Relaxed surfaces of Sb2Sn3Se3 (Pm-3m)

Miller indices refer to the conventional cell with roughly a = 6.0 Å. A slab's termination, or an adsorbate's site, needn't be the most stable one. Unless it was free, the lattice is the bulk crystal's, which may come from another functional.

A (100) slab (6 Sb, 9 Se and 9 Sn atoms), relaxed in r2SCAN+rVV10 with the first 8 atoms held:
24
Lattice="5.9983 0 0 0 5.9983 0 0 0 29.2757" pbc="T T F"
Sb 0 0 13.138
Se 2.999 0 13.138
Se 0 2.999 13.138
Sn 2.999 2.999 13.138
Se 0 0 16.137
Sn 2.999 0 16.137
Sn 0 2.999 16.137
Sb 2.999 2.999 16.137
Sn 2.999 2.999 7.099
Sb 0 0 7.248
Se 2.999 0 7.268
Se 0 2.999 7.268
Se 0 0 10.023
Sn 2.999 0 10.056
Sn 0 2.999 10.056
Sb 2.999 2.999 10.073
Sb 0 0 19.188
Se 2.999 0 19.227
Se 0 2.999 19.227
Sn 2.999 2.999 19.333
Se 0 0 21.918
Sn 2.999 0 21.997
Sn 0 2.999 21.997
Sb 2.999 2.999 22.413

A (110) slab (6 Sb, 9 Se and 9 Sn atoms), relaxed in r2SCAN+rVV10:
24
Lattice="5.9983 0 0 0 8.4828 0 0 0 27.0042" pbc="T T F"
Se 0 6.162 7.347
Sn 2.999 6.309 7.279
Sb 2.999 0.187 9.03
Sb 0 4.344 9.196
Se 2.999 4.371 9.233
Sn 0 8.326 9.2
Sn 2.999 6.458 11.14
Se 0 6.317 11.164
Sn 2.999 2.105 11.504
Se 0 1.996 11.571
Sb 0 0.035 13.502
Se 2.999 0.075 13.502
Sn 0 4.119 13.502
Sb 2.999 4.395 13.502
Se 0 1.996 15.433
Sn 2.999 2.105 15.5
Se 0 6.317 15.84
Sn 2.999 6.458 15.864
Sb 0 4.344 17.808
Se 2.999 4.371 17.772
Sn 0 8.326 17.804
Sb 2.999 0.187 17.974
Se 0 6.162 19.657
Sn 2.999 6.309 19.725

A (310) slab (12 Sb, 18 Se and 18 Sn atoms), relaxed in r2SCAN+rVV10 with the first 20 atoms held:
48
Lattice="5.9983 0 0 0 18.9682 0 0 0 27.5577" pbc="T T F"
Sb 0 1.897 11.882
Se 2.999 1.897 11.882
Sn 0 11.381 11.882
Sb 2.999 11.381 11.882
Se 0 8.536 12.83
Sn 2.999 8.536 12.83
Se 0 18.02 12.83
Sn 2.999 18.02 12.83
Sn 0 5.69 13.779
Sb 2.999 5.69 13.779
Sb 0 15.175 13.779
Se 2.999 15.175 13.779
Se 0 2.845 14.727
Sn 2.999 2.845 14.727
Se 0 12.329 14.727
Sn 2.999 12.329 14.727
Sn 0 0 15.676
Sb 2.999 0 15.676
Sb 0 9.484 15.676
Se 2.999 9.484 15.676
Se 0 15.833 7.193
Sn 2.999 15.996 7.168
Sb 0 13.442 8.081
Se 2.999 13.406 8.052
Sn 2.999 10.26 9.137
Se 0 10.149 9.256
Sb 2.999 17.307 9.807
Sn 0 17.033 9.9
Se 2.999 7.667 10.144
Sb 0 7.723 10.232
Se 0 14.263 10.681
Sn 2.999 14.383 10.68
Sn 2.999 4.587 11.014
Se 0 4.5 11.164
Se 0 16.097 16.265
Sn 2.999 16.056 16.385
Se 0 6.329 16.759
Sn 2.999 6.526 16.851
Sn 0 13.148 17.415
Sb 0 3.714 17.635
Se 2.999 3.8 17.622
Sb 2.999 13.342 17.736
Se 0 10.404 18.166
Sn 2.999 10.382 18.275
Sn 0 7.253 19.443
Sb 2.999 7.585 19.723
Se 0 4.635 20.195
Sn 2.999 4.695 20.25

A (210) slab (8 Sb, 12 Se and 12 Sn atoms), relaxed in r2SCAN+rVV10 with the first 12 atoms held:
32
Lattice="5.9983 0 0 0 13.4125 0 0 0 25.01" pbc="T T F"
Se 0 5.365 11.164
Sn 2.999 5.365 11.164
Sn 0 12.071 11.164
Sb 2.999 12.071 11.164
Sb 0 2.683 12.505
Se 2.999 2.683 12.505
Se 0 9.389 12.505
Sn 2.999 9.389 12.505
Se 0 0 13.846
Sn 2.999 0 13.846
Sn 0 6.706 13.846
Sb 2.999 6.706 13.846
Se 2.999 0.031 7.179
Sb 0 0.096 7.269
Sb 2.999 4.185 8.329
Sn 2.999 10.934 8.412
Se 0 11.098 8.428
Sn 0 4.047 8.721
Sn 2.999 1.452 9.506
Se 0 1.328 9.624
Se 2.999 8.049 10.091
Sb 0 8.333 10.085
Se 0 3.793 14.904
Sn 2.999 3.824 15.016
Se 2.999 10.599 15.398
Sb 0 10.561 15.477
Sn 0 1.076 16.407
Se 0 8.069 16.384
Sn 2.999 8.046 16.525
Sb 2.999 1.32 16.789
Se 0 11.885 17.708
Sn 2.999 11.957 17.817
